Relaxed crystal structures

FeCr2O4 (Cmcm), relaxed in r2SCAN+U:
{"group": "Cmcm", "cell": {"a": 2.907, "b": 9.5, "c": 9.719}, "sites": [["Fe", "4c", 0, 0.1162, 0.25], ["Cr", "8f", 0, 0.3684, 0.0714], ["O", "4a", 0, 0, 0], ["O", "4c", 0, 0.4619, 0.25], ["O", "8f", 0, 0.2682, 0.6113]]}

Fe2O(AsO4) (C2/c), relaxed in r2SCAN+U:
{"group": "C2/c", "cell": {"a": 7.86, "b": 7.809, "c": 7.499, "beta": 123.13}, "sites": [["Fe", "4b", 0, 0.5, 0], ["Fe", "4c", 0.25, 0.25, 0], ["As", "4e", 0, 0.13, 0.25], ["O", "4e", 0, 0.6513, 0.25], ["O", "8f", 0.0843, 0.2611, 0.1365], ["O", "8f", 0.8033, 1.0062, 0.0759]]}

Fe2O(AsO4) (Pnnm), relaxed in r2SCAN+U:
{"group": "Pnnm", "cell": {"a": 8.608, "b": 8.358, "c": 5.953}, "sites": [["Fe", "4e", 0, 0, 0.2343], ["Fe", "4g", 0.3682, 0.1471, 0.5], ["As", "4g", 0.236, 0.2581, 0], ["O", "4g", 0.4164, 0.3702, 0.5], ["O", "4g", 0.4121, 0.3568, 0], ["O", "4g", 0.1051, 0.4061, 0], ["O", "8h", 0.2089, 0.1433, 0.2324]]}
